Relaxed structures: Fm-3m Rh(111) on R-3c Al2O3(0001)

3 cells of Rh(111) on 1 of Al2O3(0001), with [1-21] along [1-210]; the film is strained by +2.2% and +2.2% in the plane and −1.0% along its normal. The learned potential PET-MAD placed the film on the substrate, for up to three pairs of terminations. DFT then relaxed up to 6 Å on each side of the interface, with the rest of the substrate held and the rest of the film rigid, and the same atoms of each slab alone.

The interface (16 Al, 24 O and 18 Rh atoms), relaxed in r2SCAN+rVV10:
58
Lattice="4.7491 0 0 -2.3745 4.1128 0 0 0 43.2" pbc="T T F"
Al 0.001 2.742 7.383
O 3.249 0.062 7.575
O 0.804 1.268 7.576
O 3.071 2.781 7.575
Al 2.375 1.37 8.458
Al 0 0 8.722
O 1.637 0.089 9.722
O 3.853 1.371 9.723
O 1.634 2.649 9.722
Al 0 2.741 10.597
Al 2.374 1.371 11.054
O 0.727 1.482 11.899
O -1.454 2.742 11.899
O 0.727 4.001 11.899
Al 0 0 12.738
Al 0 2.742 13.22
O 1.454 0 14.058
O -0.727 1.26 14.058
O 1.647 2.853 14.058
Al 2.374 1.371 14.896
Al 0 0 15.379
O 3.102 0.111 16.217
O 0.92 1.371 16.217
O 3.102 2.631 16.217
Al 0 2.742 17.055
Al 2.374 1.371 17.538
O -0.727 1.482 18.376
O 1.454 2.742 18.376
O -0.727 4.001 18.376
Al 0 0 19.205
Al 0 2.742 19.696
O 3.277 0.009 20.548
O 0.742 1.271 20.548
O 3.104 2.834 20.548
Al 2.374 1.371 21.525
Al 0 0 21.789
O 1.573 0.093 22.686
O 3.882 1.314 22.69
O 1.668 2.705 22.687
Al 0 2.741 23.194
Rh 1.53 0.098 25.057
Rh 3.892 1.263 25.055
Rh 1.694 2.741 25.057
Rh 0.003 0.003 27.212
Rh 2.374 1.376 27.22
Rh 0.002 2.748 27.179
Rh 0.79 1.374 29.344
Rh -1.581 2.744 29.345
Rh 0.789 4.11 29.337
Rh 1.588 0.009 31.518
Rh -0.786 1.38 31.518
Rh 1.588 2.751 31.518
Rh -0.001 0.009 33.661
Rh 2.374 1.379 33.661
Rh -0.001 2.75 33.661
Rh 3.166 0.011 35.764
Rh 0.792 1.382 35.764
Rh -1.583 2.753 35.764

The slab of R-3c Al2O3(0001) alone (16 Al and 24 O atoms), relaxed in r2SCAN+rVV10:
40
Lattice="4.7491 0 0 -2.3745 4.1128 0 0 0 28.8" pbc="T T F"
Al 0.001 2.742 6.644
O 3.249 0.062 6.837
O 0.804 1.268 6.837
O 3.071 2.781 6.836
Al 2.375 1.37 7.72
Al 0 0 7.983
O 1.637 0.089 8.984
O 3.853 1.371 8.985
O 1.634 2.649 8.983
Al 0 2.741 9.858
Al 2.374 1.371 10.315
O 0.727 1.482 11.161
O -1.454 2.742 11.161
O 0.727 4.001 11.161
Al 0 0 11.999
Al 0 2.742 12.481
O 1.454 0 13.32
O -0.727 1.26 13.32
O 1.647 2.853 13.32
Al 2.374 1.371 14.158
Al 0 0 14.64
O 3.102 0.111 15.478
O 0.92 1.371 15.478
O 3.102 2.631 15.478
Al 0 2.742 16.316
Al 2.374 1.371 16.799
O -0.727 1.482 17.637
O 1.454 2.742 17.637
O -0.727 4.001 17.637
Al 0 0 18.486
Al 0 2.742 18.937
O 0.737 1.28 19.817
O -1.634 2.835 19.816
O 0.897 4.111 19.816
Al 2.375 1.371 20.821
Al 0 0 21.085
O 1.569 0.104 21.965
O 3.875 1.308 21.964
O 1.68 2.703 21.965
Al 0 2.743 22.117

The strained slab of Fm-3m Rh(111) alone (18 Rh atoms), relaxed in r2SCAN+rVV10:
18
Lattice="4.7491 0 0 -2.3745 4.1128 0 0 0 24" pbc="T T F"
Rh 1.583 0.002 6.664
Rh -0.791 1.373 6.664
Rh 1.583 2.744 6.664
Rh -0.002 0.004 8.767
Rh 2.372 1.374 8.767
Rh -0.002 2.745 8.767
Rh 3.164 0.005 10.908
Rh 0.789 1.376 10.908
Rh -1.585 2.747 10.908
Rh 1.583 0.006 13.09
Rh -0.792 1.377 13.09
Rh 1.583 2.748 13.09
Rh 4.743 0.006 15.233
Rh 2.368 1.377 15.233
Rh -0.006 2.748 15.233
Rh 3.161 0.009 17.336
Rh 0.786 1.379 17.336
Rh 3.161 2.75 17.336
